Relaxed crystal structures

Sn3SbTe2 (P-3m1), relaxed in r2SCAN+rVV10:
{"group": "P-3m1", "cell": {"a": 4.411, "c": 10.806}, "sites": [["Sb", "1a", 0, 0, 0], ["Sn", "2d", "1/3", "2/3", 0.1545], ["Te", "2d", "1/3", "2/3", 0.6671], ["Sn", "1b", 0, 0, 0.5]]}

Ca3BiTe2 (P-3m1), relaxed in r2SCAN+rVV10:
{"group": "P-3m1", "cell": {"a": 4.387, "c": 11.728}, "sites": [["Bi", "1a", 0, 0, 0], ["Ca", "2d", "1/3", "2/3", 0.1817], ["Te", "2d", "1/3", "2/3", 0.6596], ["Ca", "1b", 0, 0, 0.5]]}

BiPd3Te2 (P63/mmc), relaxed in r2SCAN+rVV10:
{"group": "P6_3/mmc", "cell": {"a": 4.209, "c": 17.027}, "sites": [["Pd", "2a", 0, 0, 0], ["Pd", "4e", 0, 0, 0.1656], ["Bi", "2c", "1/3", "2/3", 0.25], ["Te", "4f", "1/3", "2/3", 0.5843]]}

Pb3SbTe2 (P-3m1), relaxed in r2SCAN+rVV10:
{"group": "P-3m1", "cell": {"a": 4.501, "c": 11.321}, "sites": [["Sb", "1a", 0, 0, 0], ["Pb", "2d", "1/3", "2/3", 0.1548], ["Te", "2d", "1/3", "2/3", 0.6672], ["Pb", "1b", 0, 0, 0.5]]}

Sn3AsTe2 (P-3m1), relaxed in r2SCAN+rVV10:
{"group": "P-3m1", "cell": {"a": 4.282, "c": 10.801}, "sites": [["As", "1a", 0, 0, 0], ["Sn", "2d", "1/3", "2/3", 0.1413], ["Te", "2d", "1/3", "2/3", 0.6751], ["Sn", "1b", 0, 0, 0.5]]}

Sn3AsTe2 (P-3m1), relaxed in PBEsol:
{"group": "P-3m1", "cell": {"a": 4.265, "c": 10.684}, "sites": [["As", "1a", 0, 0, 0], ["Sn", "2d", "1/3", "2/3", 0.1418], ["Te", "2d", "1/3", "2/3", 0.6739], ["Sn", "1b", 0, 0, 0.5]]}

Ge3SbTe2 (P-3m1), relaxed in r2SCAN+rVV10:
{"group": "P-3m1", "cell": {"a": 4.123, "c": 10.176}, "sites": [["Sb", "1a", 0, 0, 0], ["Ge", "2d", "1/3", "2/3", 0.1544], ["Te", "2d", "1/3", "2/3", 0.6669], ["Ge", "1b", 0, 0, 0.5]]}

Zn3SbTe2 (P3m1), relaxed in r2SCAN+rVV10:
{"group": "P3m1", "cell": {"a": 4.24, "c": 10.73}, "sites": [["Zn", "1a", 0, 0, 0], ["Sb", "1a", 0, 0, 0.242], ["Zn", "1b", "1/3", "2/3", 0.3357], ["Te", "1b", "1/3", "2/3", 0.5804], ["Zn", "1c", "2/3", "1/3", 0.6669], ["Te", "1c", "2/3", "1/3", 0.911]]}
